Relaxed crystal structures

TeO2 (I41/a), relaxed in r2SCAN+rVV10:
{"group": "I4_1/a", "origin": 1, "cell": {"a": 15.293, "c": 4.105}, "sites": [["Te", "16f", 0.0148, 0.154, 0.2274], ["O", "16f", 0.0647, 0.237, -0.0605], ["O", "16f", 0.9339, 0.1098, 0.9231]]}

TeO2 (I41/a), relaxed in PBEsol:
{"group": "I4_1/a", "origin": 2, "cell": {"a": 9.811, "c": 7.449}, "sites": [["Te", "16f", 0.9848, 0.9878, 0.2195], ["O", "16f", 0.9122, 0.0985, 0.0311], ["O", "16f", 0.8938, 0.0843, 0.4244]]}

TeO2 (P21/c), relaxed in r2SCAN+rVV10:
{"group": "P2_1/c", "cell": {"a": 4.826, "b": 7.494, "c": 9.899, "beta": 92.84}, "sites": [["Te", "4e", 0.5292, 0.9533, 0.7433], ["Te", "4e", -0.0068, 0.2135, 0.988], ["O", "4e", 0.7134, 0.1612, 0.818], ["O", "4e", 0.6641, 0.784, 0.874], ["O", "4e", 0.1833, 0.0164, 0.9131], ["O", "4e", 0.1799, 0.3994, 0.8791]]}

TeO2 (Pbcn), relaxed in r2SCAN+rVV10:
{"group": "Pbcn", "cell": {"a": 6.712, "b": 5.211, "c": 5.179}, "sites": [["Te", "4c", 0, 0.1727, 0.25], ["O", "8d", 0.1639, 0.0807, 0.5788]]}

TeO2 (Pbcn), relaxed in r2SCAN+rVV10:
{"group": "Pbcn", "cell": {"a": 8.034, "b": 5.291, "c": 9.504}, "sites": [["Te", "8d", 0.0578, 0.2271, 0.097], ["O", "8d", 0.105, 0.8777, 0.0751], ["O", "8d", 0.854, 0.2164, 0.2037]]}

TeO2 (P3221), relaxed in r2SCAN+rVV10:
{"group": "P3_221", "cell": {"a": 4.483, "c": 38.755}, "sites": [["Te", "3a", 0.506, 0, "2/3"], ["Te", "6c", 0.0423, 0.1927, 0.0668], ["Te", "6c", 0.344, 0.6435, 0.1338], ["O", "6c", 0.0507, 0.3843, 0.0175], ["O", "6c", 0.485, 0.3008, 0.0493], ["O", "6c", 0.1528, 0.6355, 0.0843], ["O", "6c", 0.2365, 0.2023, 0.1162], ["O", "6c", 0.9056, 0.5393, 0.1507]]}

TeO2 (C2/c), relaxed in r2SCAN+rVV10:
{"group": "I2/a", "cell": {"a": 9.604, "b": 7.538, "c": 19.47, "beta": 91.34}, "sites": [["Te", "8f", 0.9841, 0.2242, 0.0077], ["Te", "8f", 0.9942, 0.2105, 0.2589], ["Te", "8f", 0.2379, 0.4626, 0.1216], ["Te", "8f", 0.2582, 0.0311, 0.1283], ["O", "8f", 0.1007, 0.0396, 0.0448], ["O", "8f", 0.0808, 0.4193, 0.0524], ["O", "8f", 0.0722, 0.4182, 0.3042], ["O", "8f", 0.1272, 0.0409, 0.2872], ["O", "8f", 0.1578, 0.2682, 0.1699], ["O", "8f", 0.1286, 0.6514, 0.1652], ["O", "8f", 0.3396, 0.2153, 0.0766], ["O", "8f", 0.3536, 0.8297, 0.0812]]}

TeO2 (P2), relaxed in PBEsol:
{"group": "P2", "cell": {"a": 6.39, "b": 5.496, "c": 26.059, "beta": 88.66}, "sites": [["Te", "1c", 0.5, 0.6727, 0], ["Te", "1b", 0, 0.6922, 0.5], ["Te", "1d", 0.5, 0.1922, 0.5], ["Te", "2e", 0.0654, 0.8233, 0.0941], ["Te", "2e", 0.5366, 0.3127, 0.0951], ["Te", "2e", 0.0212, 0.0912, 0.1997], ["Te", "2e", 0.5285, 0.5833, 0.2006], ["Te", "2e", 0.0158, 0.7246, 0.2962], ["Te", "2e", 0.5212, 0.2208, 0.2974], ["Te", "2e", 0.0093, 0.0261, 0.3998], ["Te", "2e", 0.5092, 0.5263, 0.4002], ["O", "2e", 0.6965, 0.4569, 0.0298], ["O", "2e", 0.2313, 0.0522, 0.0618], ["O", "2e", 0.8731, 0.0552, 0.1316], ["O", "2e", 0.3527, 0.5758, 0.0712], ["O", "2e", 0.7042, 0.5412, 0.1347], ["O", "2e", 0.1911, 0.8328, 0.1628], ["O", "2e", 0.8399, 0.8478, 0.2315], ["O", "2e", 0.3676, 0.3369, 0.1635], ["O", "2e", 0.7081, 0.3432, 0.2328], ["O", "2e", 0.1983, -0.036, 0.264], ["O", "2e", 0.8404, -0.0403, 0.3337], ["O", "2e", 0.3453, 0.4628, 0.2657], ["O", "2e", 0.6899, 0.4572, 0.3344], ["O", "2e", 0.1792, 0.7812, 0.3633], ["O", "2e", 0.8309, 0.7836, 0.4341], ["O", "2e", 0.3454, 0.2795, 0.3645], ["O", "2e", 0.6815, 0.2843, 0.4343], ["O", "2e", 0.1796, -0.0698, 0.4651], ["O", "2e", 0.3268, 0.4308, 0.4655]]}

TeO2 (P2/c), relaxed in r2SCAN+rVV10:
{"group": "P2/c", "cell": {"a": 6.623, "b": 5.202, "c": 35.803, "beta": 88.36}, "sites": [["Te", "2f", 0.5, 0.8377, 0.25], ["Te", "4g", 0.0579, 0.9501, 0.3155], ["Te", "4g", 0.5333, 0.4486, 0.3175], ["Te", "4g", 0.0121, 0.2344, 0.3919], ["Te", "4g", 0.5192, 0.7308, 0.3938], ["Te", "4g", 0.005, 0.8487, 0.4619], ["Te", "4g", 0.5084, 0.3443, 0.4626], ["O", "4g", 0.6883, 0.6074, 0.2711], ["O", "4g", 0.2047, 0.1982, 0.2911], ["O", "4g", 0.8719, 0.1922, 0.3427], ["O", "4g", 0.3602, 0.7289, 0.3012], ["O", "4g", 0.6927, 0.6812, 0.3465], ["O", "4g", 0.1781, 0.97, 0.3653], ["O", "4g", 0.8402, 0.9785, 0.4149], ["O", "4g", 0.3685, 0.472, 0.3667], ["O", "4g", 0.6882, 0.4772, 0.4167], ["O", "4g", 0.1795, 0.0997, 0.4387], ["O", "4g", 0.8423, 0.1013, 0.4893], ["O", "4g", 0.3411, 0.5987, 0.4399], ["O", "4g", 0.6621, 0.5999, 0.4894]]}
